Relaxed structures: Fd-3m LaPt2(110) on Fd-3m ZnAl2O4(110)

1 cell of LaPt2(110) on 1 of ZnAl2O4(110), with [1-10] along [1-10]; the film is strained by +3.3% and +3.3% in the plane and −2.5% along its normal. The learned potential PET-MAD placed the film on the substrate, for up to three pairs of terminations. DFT then relaxed up to 6 Å on each side of the interface, with the rest of the substrate held and the rest of the film rigid, and the same atoms of each slab alone.

The interface (28 Al, 10 La, 56 O, 20 Pt and 14 Zn atoms), relaxed in r2SCAN+rVV10:
128
Lattice="5.7 0 0 0 8.0611 0 0 0 48" pbc="T T F"
O 2.866 4.608 6.953
O 2.851 1.198 7.437
Al 2.853 3.015 7.484
Zn 2.852 5.989 8.262
O 1.526 2.832 8.71
O 4.173 2.827 8.718
O 1.37 7.19 8.708
O 4.332 7.191 8.71
Al 1.566 0.882 8.778
Al 4.135 0.881 8.783
Zn 5.697 3.913 8.843
O 0.002 0.923 9.769
Al 0.001 7.003 9.911
O 2.848 1.16 10.059
Al 2.848 3.041 10.178
O 2.85 4.896 10.216
O 0 5.151 10.217
Zn 0 1.968 11.482
O 1.558 3.135 11.523
O 4.139 3.135 11.524
Al 1.438 5.068 11.49
Al 4.261 5.068 11.49
O 1.243 6.94 11.495
O 4.456 6.94 11.495
Zn 2.85 7.971 11.561
O 2.85 4.924 12.76
O 0 5.153 12.76
Al 2.85 3.023 12.922
Al 0 7.053 12.922
O 0 0.893 13.084
O 2.85 1.122 13.084
Al 1.425 1.008 14.347
Al 4.275 1.008 14.347
O 1.587 2.908 14.347
O 4.113 2.908 14.347
Zn 0 4.03 14.347
Zn 2.85 6.046 14.347
O 1.263 7.168 14.347
O 4.437 7.168 14.347
O 0 0.893 15.61
O 2.85 1.122 15.61
Al 2.85 3.023 15.772
Al 0 7.053 15.772
O 2.85 4.924 15.934
O 0 5.153 15.934
Zn 2.85 0 17.197
Zn 0 2.015 17.197
O 1.587 3.137 17.197
O 4.113 3.137 17.197
Al 1.425 5.038 17.197
Al 4.275 5.038 17.197
O 1.263 6.939 17.197
O 4.437 6.939 17.197
O 2.85 4.924 18.46
O 0 5.153 18.46
Al 2.85 3.023 18.622
Al 0 7.053 18.622
O 0 0.893 18.784
O 2.85 1.122 18.784
Al 1.425 1.008 20.047
Al 4.275 1.008 20.047
O 1.587 2.908 20.047
O 4.113 2.908 20.047
Zn 0 4.03 20.047
Zn 2.85 6.046 20.047
O 1.263 7.168 20.047
O 4.437 7.168 20.047
O 0 0.893 21.31
O 2.85 1.122 21.31
Al 2.85 3.023 21.472
Al 0 7.053 21.472
O 2.85 4.924 21.634
O 0 5.153 21.634
Zn 0.003 1.989 22.916
O 1.584 3.124 22.872
O 4.133 3.135 22.888
Al 1.422 5.046 22.897
Al 4.276 5.044 22.899
O 4.438 6.939 22.916
O 1.252 6.952 22.907
Zn 2.852 8.053 22.896
O 2.845 4.925 24.135
O 5.698 5.151 24.192
Al 2.868 3.007 24.267
Al 5.679 7.049 24.373
O 2.929 1.116 24.482
O 5.652 0.898 24.555
O 1.551 2.814 25.58
Al 1.455 0.987 25.708
Zn 2.817 6.032 25.732
O 1.301 7.237 25.696
Al 4.271 0.995 25.845
O 4.05 3.086 25.778
Zn 0.064 3.989 25.776
O 4.408 7.115 25.837
O 1.669 4.883 26.904
O 2.817 1.207 26.999
Al 2.664 3.272 27.035
La 0.181 6.525 27.737
Pt 0.041 1.489 27.965
Pt 4.353 3.802 29.117
La 3.007 0.773 29.244
Pt 1.511 3.7 29.304
Pt 2.948 5.949 30.31
Pt 5.686 1.915 30.596
La 0.071 5.257 31.513
La 2.932 3.055 31.835
Pt 1.496 7.99 31.882
Pt 4.354 7.985 31.916
Pt 2.922 5.922 33.091
Pt 0.103 1.927 33.199
La 2.926 0.892 34.477
Pt 1.511 3.946 34.474
Pt 4.35 3.954 34.477
La 0.082 7.007 34.474
Pt 0.077 1.94 35.821
Pt 2.927 5.964 35.825
La 2.927 2.927 37.035
La 0.075 4.968 37.045
Pt 1.507 7.967 37.162
Pt 4.355 7.965 37.159
Pt 0.082 1.86 38.467
Pt 2.93 6.212 38.73
Pt 1.53 3.968 39.419
Pt 4.335 3.969 39.421
La 2.924 1.152 40.045
La 0.075 6.739 39.958
Pt 0.079 1.28 41.011

The slab of Fd-3m ZnAl2O4(110) alone (28 Al, 56 O and 14 Zn atoms), relaxed in r2SCAN+rVV10:
98
Lattice="5.7 0 0 0 8.0611 0 0 0 33.6" pbc="T T F"
O 2.866 4.608 6.557
O 2.851 1.198 7.041
Al 2.853 3.015 7.088
Zn 2.852 5.989 7.866
O 1.526 2.832 8.314
O 4.173 2.827 8.322
O 1.37 7.19 8.311
O 4.332 7.191 8.314
Al 1.566 0.882 8.382
Al 4.135 0.881 8.387
Zn 5.697 3.913 8.447
O 0.002 0.923 9.373
Al 0.001 7.003 9.515
O 2.848 1.16 9.663
Al 2.848 3.041 9.782
O 2.85 4.896 9.819
O 0 5.151 9.821
Zn 0 1.968 11.085
O 1.558 3.135 11.126
O 4.139 3.135 11.127
Al 1.438 5.068 11.094
Al 4.261 5.068 11.093
O 1.243 6.94 11.098
O 4.456 6.94 11.099
Zn 2.85 7.971 11.165
O 2.85 4.924 12.364
O 0 5.153 12.364
Al 2.85 3.023 12.525
Al 0 7.053 12.525
O 0 0.893 12.687
O 2.85 1.122 12.687
Al 1.425 1.008 13.95
Al 4.275 1.008 13.95
O 1.587 2.908 13.95
O 4.113 2.908 13.95
Zn 0 4.03 13.95
Zn 2.85 6.046 13.95
O 1.263 7.168 13.95
O 4.437 7.168 13.95
O 0 0.893 15.213
O 2.85 1.122 15.213
Al 2.85 3.023 15.375
Al 0 7.053 15.375
O 2.85 4.924 15.537
O 0 5.153 15.537
Zn 2.85 0 16.8
Zn 0 2.015 16.8
O 1.587 3.137 16.8
O 4.113 3.137 16.8
Al 1.425 5.038 16.8
Al 4.275 5.038 16.8
O 1.263 6.939 16.8
O 4.437 6.939 16.8
O 2.85 4.924 18.064
O 0 5.153 18.064
Al 2.85 3.023 18.225
Al 0 7.053 18.225
O 0 0.893 18.387
O 2.85 1.122 18.387
Al 1.425 1.008 19.651
Al 4.275 1.008 19.651
O 1.587 2.908 19.651
O 4.113 2.908 19.651
Zn 0 4.03 19.651
Zn 2.85 6.046 19.651
O 1.263 7.168 19.651
O 4.437 7.168 19.651
O 0 0.893 20.913
O 2.85 1.122 20.913
Al 2.85 3.023 21.076
Al 0 7.053 21.076
O 2.85 4.924 21.237
O 0 5.153 21.237
Zn 2.85 7.973 22.436
Zn 0 1.969 22.519
O 1.563 3.135 22.477
O 4.138 3.135 22.477
Al 1.439 5.067 22.507
Al 4.262 5.067 22.507
O 1.243 6.939 22.503
O 4.457 6.939 22.503
Al 2.85 3.038 23.828
O 2.85 4.899 23.786
O 0.001 5.148 23.779
O 2.851 1.155 23.944
Al 0.001 7.001 24.085
O 0.001 0.92 24.228
Al 1.567 0.874 25.223
Al 4.134 0.874 25.223
Zn 0.001 3.905 25.151
O 1.531 2.827 25.279
O 4.171 2.827 25.279
O 1.37 7.185 25.285
O 4.331 7.185 25.285
Zn 2.851 5.981 25.725
Al 2.851 3.01 26.517
O 2.851 1.194 26.567
O 2.853 4.606 27.034

The strained slab of Fd-3m LaPt2(110) alone (10 La and 20 Pt atoms), relaxed in r2SCAN+rVV10:
30
Lattice="5.7 0 0 0 8.0611 0 0 0 26.88" pbc="T T F"
Pt 0.104 1.264 6.917
La 2.948 1.122 7.97
La 0.099 6.801 7.993
Pt 1.549 4.016 8.475
Pt 4.339 4.02 8.475
Pt 2.942 6.254 9.176
Pt 0.091 1.938 9.46
Pt 1.519 8.029 10.742
Pt 4.363 8.029 10.742
La 2.941 2.971 10.842
La 0.09 5.002 10.85
Pt 2.941 5.985 12.025
Pt 0.089 1.951 12.104
La 2.938 0.926 13.426
Pt 1.522 3.979 13.423
Pt 4.362 3.987 13.426
La 0.093 7.04 13.424
Pt 0.088 1.974 14.771
Pt 2.939 5.998 14.774
La 2.938 2.961 15.984
La 0.087 5.002 15.994
Pt 1.519 8.001 16.111
Pt 4.367 7.999 16.108
Pt 0.094 1.894 17.416
Pt 2.942 6.245 17.679
Pt 1.542 4.002 18.368
Pt 4.347 4.003 18.37
La 0.087 6.773 18.907
La 2.936 1.185 18.994
Pt 0.09 1.314 19.96

The interface (28 Al, 10 La, 56 O, 20 Pt and 14 Zn atoms), relaxed in r2SCAN+rVV10:
128
Lattice="5.7 0 0 0 8.0611 0 0 0 48" pbc="T T F"
O 2.866 4.608 7.204
O 2.851 1.198 7.688
Al 2.853 3.015 7.735
Zn 2.852 5.989 8.513
Al 1.566 0.882 9.029
Al 4.135 0.881 9.034
O 1.526 2.832 8.961
O 4.173 2.827 8.969
O 1.37 7.19 8.959
O 4.332 7.191 8.961
Zn 5.697 3.913 9.094
O 0.002 0.923 10.02
Al 0.001 7.003 10.162
O 2.848 1.16 10.31
Al 2.848 3.041 10.429
O 2.85 4.896 10.466
O 0 5.151 10.468
Zn 0 1.968 11.732
Al 1.438 5.068 11.741
Al 4.261 5.068 11.741
O 1.243 6.94 11.746
O 4.456 6.94 11.746
O 1.558 3.135 11.774
O 4.139 3.135 11.774
Zn 2.85 7.971 11.812
O 2.85 4.924 13.011
O 0 5.153 13.011
Al 2.85 3.023 13.173
Al 0 7.053 13.173
O 0 0.893 13.335
O 2.85 1.122 13.335
Al 1.425 1.008 14.598
Al 4.275 1.008 14.598
O 1.587 2.908 14.598
O 4.113 2.908 14.598
Zn 0 4.03 14.598
Zn 2.85 6.046 14.598
O 1.263 7.168 14.598
O 4.437 7.168 14.598
O 0 0.893 15.861
O 2.85 1.122 15.861
Al 2.85 3.023 16.023
Al 0 7.053 16.023
O 2.85 4.924 16.185
O 0 5.153 16.185
Zn 2.85 0 17.448
Zn 0 2.015 17.448
O 1.587 3.137 17.448
O 4.113 3.137 17.448
Al 1.425 5.038 17.448
Al 4.275 5.038 17.448
O 1.263 6.939 17.448
O 4.437 6.939 17.448
O 2.85 4.924 18.711
O 0 5.153 18.711
Al 2.85 3.023 18.873
Al 0 7.053 18.873
O 0 0.893 19.035
O 2.85 1.122 19.035
Al 1.425 1.008 20.298
Al 4.275 1.008 20.298
O 1.587 2.908 20.298
O 4.113 2.908 20.298
Zn 0 4.03 20.298
Zn 2.85 6.046 20.298
O 1.263 7.168 20.298
O 4.437 7.168 20.298
O 0 0.893 21.561
O 2.85 1.122 21.561
Al 2.85 3.023 21.723
Al 0 7.053 21.723
O 2.85 4.924 21.885
O 0 5.153 21.885
O 1.577 3.137 23.126
O 4.13 3.14 23.132
Al 4.287 5.039 23.142
Zn 2.854 7.977 23.066
Zn 0.001 2.007 23.155
Al 1.41 5.035 23.151
O 1.244 6.929 23.182
O 4.454 6.925 23.159
O 2.85 4.905 24.379
Al 2.862 3.042 24.534
O 5.693 5.115 24.457
O 2.849 1.156 24.566
Al 5.688 6.987 24.717
O 5.681 0.933 24.829
Al 1.512 0.976 25.789
Al 4.142 0.958 25.881
O 1.559 2.88 25.923
Zn 2.893 6.015 25.91
O 4.362 7.239 25.949
O 4.075 2.851 26.016
O 1.331 7.224 26.012
Zn 5.672 4.017 26.133
O 2.763 1.024 27.116
Al 2.664 3.116 27.415
O 2.989 4.959 27.55
La 2.146 7.312 28.554
La 4.913 5.008 28.998
Pt 0.824 2.055 29.214
Pt 3.815 2.018 29.393
Pt 5.197 7.892 30.105
Pt 2.214 4.083 30.252
Pt 3.678 6.054 31.546
Pt 0.857 6.029 31.591
La 2.259 0.928 31.657
La 5.147 3.033 31.734
Pt 2.3 4.084 32.947
Pt 5.11 8.046 32.896
Pt 0.857 2.012 34.257
Pt 3.696 2.02 34.26
La 5.128 5.073 34.257
La 2.272 7.02 34.26
Pt 5.123 0.007 35.604
Pt 2.273 4.031 35.607
La 2.269 0.97 36.95
Pt 0.849 6.05 36.93
Pt 3.704 6.049 36.931
La 5.117 3.07 36.953
Pt 2.276 4.082 38.233
Pt 5.13 8.015 38.234
Pt 0.848 2.024 39.401
Pt 3.694 2.017 39.401
La 5.11 4.869 40.122
La 2.259 7.255 40.129
Pt 2.259 4.368 40.781
Pt 5.105 7.761 40.785

The strained slab of Fd-3m LaPt2(110) alone (10 La and 20 Pt atoms), relaxed in r2SCAN+rVV10:
30
Lattice="5.7 0 0 0 8.0611 0 0 0 25.6" pbc="T T F"
La 5.179 4.783 6.959
La 2.329 7.242 6.956
Pt 0.906 1.98 7.32
Pt 3.755 1.981 7.32
Pt 2.33 4.209 7.982
Pt 5.18 7.813 7.98
Pt 0.905 6.012 9.496
Pt 3.756 6.011 9.495
La 2.332 0.996 9.698
La 5.182 2.958 9.699
Pt 2.33 4.035 10.835
Pt 5.179 7.99 10.834
Pt 0.912 1.976 12.192
Pt 3.752 1.984 12.194
La 5.183 5.037 12.192
La 2.328 6.983 12.195
Pt 2.329 3.994 13.542
Pt 5.178 8.031 13.539
La 2.325 0.934 14.885
La 5.173 3.033 14.888
Pt 0.905 6.013 14.865
Pt 3.759 6.013 14.866
Pt 2.331 4.046 16.168
Pt 5.185 7.979 16.169
Pt 0.903 1.987 17.336
Pt 3.75 1.98 17.336
La 5.165 4.832 18.057
La 2.314 7.218 18.064
Pt 2.315 4.332 18.716
Pt 5.16 7.724 18.72

The interface (28 Al, 10 La, 56 O, 20 Pt and 14 Zn atoms), relaxed in r2SCAN+rVV10:
128
Lattice="5.7 0 0 0 8.0611 0 0 0 48" pbc="T T F"
O 2.866 4.608 7.412
O 2.851 1.198 7.896
Al 2.853 3.015 7.944
Zn 2.852 5.989 8.721
Al 1.566 0.882 9.237
Al 4.135 0.881 9.242
O 1.526 2.832 9.17
O 4.173 2.827 9.177
O 1.37 7.19 9.167
O 4.332 7.191 9.169
Zn 5.697 3.913 9.302
O 0.002 0.923 10.228
Al 0.001 7.003 10.37
O 2.848 1.16 10.518
Al 2.848 3.041 10.637
O 2.85 4.896 10.675
O 0 5.151 10.676
Zn 0 1.968 11.941
Al 1.438 5.068 11.949
Al 4.261 5.068 11.949
O 1.558 3.135 11.982
O 4.139 3.135 11.983
O 1.243 6.94 11.954
O 4.456 6.94 11.954
Zn 2.85 7.971 12.02
O 2.85 4.924 13.219
O 0 5.153 13.219
Al 2.85 3.023 13.381
Al 0 7.053 13.381
O 0 0.893 13.543
O 2.85 1.122 13.543
Al 1.425 1.008 14.806
Al 4.275 1.008 14.806
O 1.587 2.908 14.806
O 4.113 2.908 14.806
Zn 0 4.03 14.806
Zn 2.85 6.046 14.806
O 1.263 7.168 14.806
O 4.437 7.168 14.806
O 0 0.893 16.069
O 2.85 1.122 16.069
Al 2.85 3.023 16.231
Al 0 7.053 16.231
O 2.85 4.924 16.393
O 0 5.153 16.393
Zn 2.85 0 17.656
Zn 0 2.015 17.656
O 1.587 3.137 17.656
O 4.113 3.137 17.656
Al 1.425 5.038 17.656
Al 4.275 5.038 17.656
O 1.263 6.939 17.656
O 4.437 6.939 17.656
O 2.85 4.924 18.919
O 0 5.153 18.919
Al 2.85 3.023 19.081
Al 0 7.053 19.081
O 0 0.893 19.243
O 2.85 1.122 19.243
Al 1.425 1.008 20.506
Al 4.275 1.008 20.506
O 1.587 2.908 20.506
O 4.113 2.908 20.506
Zn 0 4.03 20.506
Zn 2.85 6.046 20.506
O 1.263 7.168 20.506
O 4.437 7.168 20.506
O 0 0.893 21.769
O 2.85 1.122 21.769
Al 2.85 3.023 21.931
Al 0 7.053 21.931
O 2.85 4.924 22.093
O 0 5.153 22.093
O 1.577 3.138 23.32
O 4.128 3.142 23.336
Zn 2.85 7.974 23.269
Zn 5.698 2.019 23.355
Al 1.406 5.033 23.369
Al 4.288 5.037 23.359
O 1.242 6.924 23.38
O 4.45 6.924 23.384
O 2.852 4.912 24.59
Al 2.858 3.045 24.724
O 5.681 5.122 24.698
O 2.865 1.144 24.774
Al 5.691 6.989 24.903
O 5.661 0.897 24.989
Al 1.481 1.007 25.943
Al 4.151 0.989 26.1
O 1.542 2.889 26.054
O 4.104 2.84 26.206
Zn 2.914 5.987 26.155
O 1.359 7.222 26.161
O 4.367 7.253 26.222
Zn 5.669 4.134 26.513
O 2.624 1.098 27.348
Al 2.737 3.025 27.507
O 3.106 4.844 27.7
Pt 4.737 8.034 28.508
La 1.593 7.238 28.644
Pt 0.866 4.223 28.841
La 4.206 5.054 29.755
Pt 0.382 1.796 30.046
Pt 3.3 1.94 29.972
Pt 4.549 7.818 31.192
Pt 1.806 3.752 31.29
La 1.752 0.543 32.341
La 4.629 2.772 32.522
Pt 0.326 5.751 32.604
Pt 3.171 5.811 32.614
Pt 1.795 3.779 33.874
Pt 4.645 7.803 33.877
Pt 0.379 1.754 35.215
Pt 3.218 1.762 35.218
La 4.65 4.815 35.216
La 1.794 6.761 35.218
Pt 1.798 3.808 36.577
Pt 4.648 7.772 36.576
La 1.806 0.767 37.73
La 4.655 2.748 37.732
Pt 0.376 5.798 37.921
Pt 3.228 5.785 37.919
Pt 1.79 4.024 39.487
Pt 4.641 7.558 39.491
Pt 0.384 1.746 40.091
Pt 3.228 1.769 40.093
La 4.641 4.62 40.515
La 1.796 6.976 40.527

The strained slab of Fd-3m LaPt2(110) alone (10 La and 20 Pt atoms), relaxed in r2SCAN+rVV10:
30
Lattice="5.7 0 0 0 8.0611 0 0 0 25.6" pbc="T T F"
La 1.735 7.639 6.839
Pt 4.587 8.004 6.918
Pt 1.733 4.873 7.09
La 4.587 5.199 8.028
Pt 0.322 1.916 8.405
Pt 3.174 1.911 8.406
Pt 1.752 3.941 9.528
Pt 4.604 7.855 9.528
La 1.752 0.644 10.679
La 4.602 2.864 10.834
Pt 0.324 5.836 10.905
Pt 3.183 5.837 10.905
Pt 1.754 3.829 12.168
Pt 4.604 7.852 12.171
Pt 0.338 1.803 13.509
Pt 3.178 1.811 13.512
La 4.609 4.864 13.51
La 1.753 6.811 13.512
Pt 1.757 3.858 14.871
Pt 4.608 7.822 14.87
La 1.766 0.817 16.024
La 4.614 2.798 16.026
Pt 0.335 5.848 16.215
Pt 3.187 5.835 16.213
Pt 1.75 4.074 17.781
Pt 4.601 7.608 17.785
Pt 0.343 1.796 18.385
Pt 3.187 1.818 18.387
La 4.6 4.669 18.809
La 1.755 7.026 18.821
